Relaxed surfaces of Li2SrBr4 (P4122)

Miller indices refer to the conventional cell with roughly a = 8.3 Å, c = 11.6 Å. A slab's termination, or an adsorbate's site, needn't be the most stable one. Unless it was free, the lattice is the bulk crystal's, which may come from another functional.

A (100) slab (32 Br, 16 Li and 8 Sr atoms), relaxed in r2SCAN:
56
Lattice="8.3689 0 0 0 11.6576 0 0 0 32.3589" pbc="T T F"
Br 6.396 8.816 7.499
Br 2.055 9.007 7.499
Li 1.713 11.292 8.19
Li 0.035 7.828 8.321
Sr 4.29 8.69 9.487
Br 0.138 5.698 9.645
Br 3.834 0.138 9.712
Br 8.27 0.372 9.655
Br 4.341 5.672 9.852
Li 6.068 1.144 10.427
Li 2.177 5.001 10.798
Br 2.137 8.532 11.801
Br 6.333 9.003 11.808
Sr 6.544 5.972 11.912
Sr 1.74 11.515 12.012
Br 6.34 2.903 12.203
Br 1.982 2.928 12.267
Br 4.351 5.95 14.126
Li 2.156 7.373 14.087
Li 6.207 10.172 14.072
Br 4.012 11.564 14.098
Br 0.169 5.696 14.173
Br 8.176 0.193 14.277
Li 0.039 2.948 14.42
Sr 4.192 2.925 14.379
Br 6.459 8.548 16.044
Li 6.792 5.863 16.13
Br 1.885 8.998 16.061
Li 1.577 0.034 16.229
Br 1.91 2.719 16.315
Br 6.484 3.169 16.298
Li 8.33 8.777 17.939
Sr 4.177 8.753 17.98
Br 0.193 6.022 18.082
Br 4.018 0.121 18.233
Br 8.2 11.525 18.186
Li 6.213 1.544 18.271
Li 2.162 4.343 18.287
Br 4.357 5.735 18.26
Br 6.386 8.757 20.092
Br 2.029 8.732 20.156
Sr 6.629 5.686 20.347
Sr 1.825 0.143 20.447
Br 6.232 2.703 20.558
Br 2.036 3.174 20.551
Li 6.192 10.829 21.561
Li 2.301 6.973 21.932
Br 4.028 11.5 22.507
Br 4.535 5.967 22.647
Br 0.099 6.201 22.704
Br 8.231 11.527 22.714
Sr 4.079 2.862 22.872
Li 8.334 1.999 24.037
Li 6.656 5.463 24.169
Br 1.973 2.987 24.86
Br 6.314 3.178 24.859

A (110) slab (32 Br, 16 Li and 8 Sr atoms), relaxed in r2SCAN with the first 26 atoms held:
56
Lattice="11.6576 0 0 0 11.8354 0 0 0 27.2354" pbc="T T F"
Sr 8.743 4.273 11.973
Br 0.111 4.491 11.969
Br 8.632 7.344 11.969
Sr 0 7.563 11.973
Br 8.561 1.284 12.178
Br 5.717 4.269 12.191
Br 3.026 7.566 12.191
Br 0.182 10.552 12.178
Br 3.097 1.44 12.334
Br 5.646 10.395 12.334
Li 5.829 1.199 12.418
Li 2.914 10.636 12.418
Li 1.457 2.965 13.618
Li 7.286 8.871 13.618
Li 8.743 1.199 14.817
Li 0 10.636 14.817
Br 11.475 1.44 14.901
Br 8.926 10.395 14.901
Br 8.855 4.269 15.044
Br 11.546 7.566 15.044
Br 6.011 1.284 15.058
Br 2.732 10.552 15.058
Sr 5.829 4.273 15.263
Br 2.803 4.491 15.266
Br 5.94 7.344 15.266
Sr 2.914 7.563 15.263
Br 11.601 0.904 8.907
Br 2.649 4.593 9.007
Br 9.292 4.787 9.044
Br 6.016 7.202 9.04
Br 0.11 7.651 9.003
Li 0.401 10.199 9.059
Br 8.939 10.019 9.168
Br 5.799 1.322 9.3
Li 0.143 5.067 9.258
Li 8.62 7.264 9.318
Br 2.954 10.412 9.251
Sr 2.829 1.647 9.389
Sr 5.968 10.163 9.396
Li 4.348 5.916 10.495
Li 10.022 11.808 10.651
Li 4.193 0.027 16.585
Li 10.177 5.919 16.741
Sr 0.139 1.673 17.839
Sr 8.658 10.188 17.846
Li 2.791 4.572 17.918
Br 11.628 10.513 17.935
Br 8.783 1.423 17.984
Li 5.972 6.768 17.978
Br 3.11 1.816 18.067
Li 6.23 1.636 18.177
Br 5.938 4.185 18.232
Br 0.187 4.633 18.196
Br 3.464 7.048 18.192
Br 8.478 7.242 18.229
Br 5.773 10.931 18.328

A (001) slab (32 Br, 16 Li and 8 Sr atoms), relaxed in r2SCAN with the first 26 atoms held:
56
Lattice="8.3689 0 0 0 16.7377 0 0 0 27.0576" pbc="T T F"
Br 8.258 6.443 11.889
Br 8.258 14.812 11.889
Br 4.027 2.01 11.96
Br 4.027 10.379 11.96
Li 1.696 0 12.072
Sr 1.858 4.184 12.072
Li 1.696 8.369 12.072
Sr 1.858 12.553 12.072
Br 4.027 6.359 12.183
Br 4.027 14.728 12.183
Br 8.258 1.926 12.254
Br 8.258 10.295 12.254
Li 6.273 6.273 13.529
Li 6.273 14.641 13.529
Br 1.926 8.258 14.804
Br 1.926 16.627 14.804
Br 6.359 4.027 14.875
Br 6.359 12.396 14.875
Li 0 1.696 14.986
Sr 4.184 1.858 14.986
Li 0 10.065 14.986
Sr 4.184 10.227 14.986
Br 2.01 4.027 15.097
Br 2.01 12.396 15.097
Br 6.443 8.258 15.168
Br 6.443 16.627 15.168
Br 6.338 0.057 8.9
Br 6.574 8.685 8.938
Li 0.372 10.433 9.037
Br 2.088 12.471 9.044
Br 6.472 4.479 9.082
Br 2.075 4.642 9.059
Br 6.594 12.593 9.143
Sr 4.374 6.586 9.243
Sr 4.304 14.653 9.208
Li 0.065 6.29 9.349
Br 1.935 8.442 9.306
Br 1.997 16.521 9.298
Li 8.243 15.225 9.404
Li 6.289 2.185 10.42
Li 6.12 10.576 10.614
Li 2.294 14.697 16.605
Li 1.579 7.558 17.322
Li 2.08 3.724 17.676
Li 6.662 8.688 17.713
Br 0.244 10.265 17.665
Li 6.634 16.368 17.667
Br 8.217 2.315 17.836
Sr 6.042 4.455 17.82
Sr 6.644 12.591 17.839
Br 4.116 2.124 18.004
Br 4.676 10.257 18.02
Br 4.559 14.754 17.96
Br 0.225 14.823 18.148
Br 3.4 5.954 18.163
Br 7.884 6.653 18.568

A (210) slab (48 Br, 24 Li and 12 Sr atoms), relaxed in r2SCAN with the first 34 atoms held:
84
Lattice="11.6576 0 0 0 18.7133 0 0 0 28.5485" pbc="T T F"
Sr 8.743 12.059 12.193
Br 0.111 12.267 12.259
Br 11.546 2.984 12.406
Br 5.717 11.986 12.4
Br 5.94 2.703 12.547
Sr 2.914 2.912 12.612
Br 8.926 5.713 13.165
Li 0 5.968 13.162
Br 8.632 14.974 13.161
Sr 0 15.18 13.234
Li 10.2 0.938 13.333
Li 1.457 10.298 13.34
Br 2.732 5.812 13.363
Br 3.026 15.114 13.442
Li 8.743 8.244 13.92
Br 11.475 8.446 14.076
Br 6.011 8.248 14.175
Br 0.182 17.951 14.373
Br 5.646 17.753 14.472
Li 2.914 17.955 14.628
Br 8.855 11.084 15.106
Br 8.561 1.673 15.185
Li 4.372 6.548 15.215
Li 7.286 15.901 15.208
Sr 5.829 11.019 15.315
Li 5.829 1.517 15.387
Br 3.097 1.772 15.383
Br 2.803 11.225 15.387
Sr 8.743 4.574 15.936
Br 0.111 4.782 16.002
Br 5.717 4.501 16.142
Br 11.546 14.212 16.149
Br 5.94 13.931 16.289
Sr 2.914 14.14 16.355
Br 8.683 16.834 7.382
Br 0.159 1.137 8.435
Sr 8.779 0.803 8.489
Br 5.865 1.35 8.933
Br 8.729 3.855 8.945
Li 8.021 15.322 9.141
Br 9.089 13.056 9.365
Sr 0 3.97 9.581
Br 2.976 4.215 9.83
Li 11.425 13.43 9.901
Li 1.099 18.127 9.981
Li 6.226 3.767 10.139
Br 5.81 15.741 10.282
Br 0.388 15.763 10.275
Br 6.017 6.369 10.476
Br 11.318 6.707 10.531
Li 8.668 6.706 10.842
Li 3.421 6.661 11.043
Br 8.999 18.588 11.342
Br 8.353 9.2 11.447
Br 3.171 9.145 11.513
Sr 5.94 18.504 11.539
Br 2.871 0.005 11.645
Li 5.683 8.712 11.668
Li 4.912 14.283 12.014
Li 10.741 11.915 16.534
Br 8.699 7.481 16.904
Li 11.512 17.487 16.881
Sr 0.111 7.695 17.01
Br 9 17.053 17.035
Br 2.524 16.999 17.102
Br 3.17 7.611 17.207
Li 9.25 0.825 17.506
Li 2.839 0.779 17.706
Br 5.489 0.778 18.018
Br 0.188 1.116 18.072
Br 6.217 10.436 18.274
Br 11.639 10.458 18.267
Li 0.397 3.718 18.409
Li 6.927 8.072 18.568
Li 5.596 12.768 18.648
Br 8.805 3.271 18.719
Sr 5.829 3.515 18.968
Br 3.26 13.143 19.183
Li 2.192 10.877 19.408
Br 2.9 3.63 19.603
Br 0.036 6.136 19.615
Br 5.988 6.348 20.113
Sr 2.95 6.683 20.059
Br 2.854 9.365 21.167
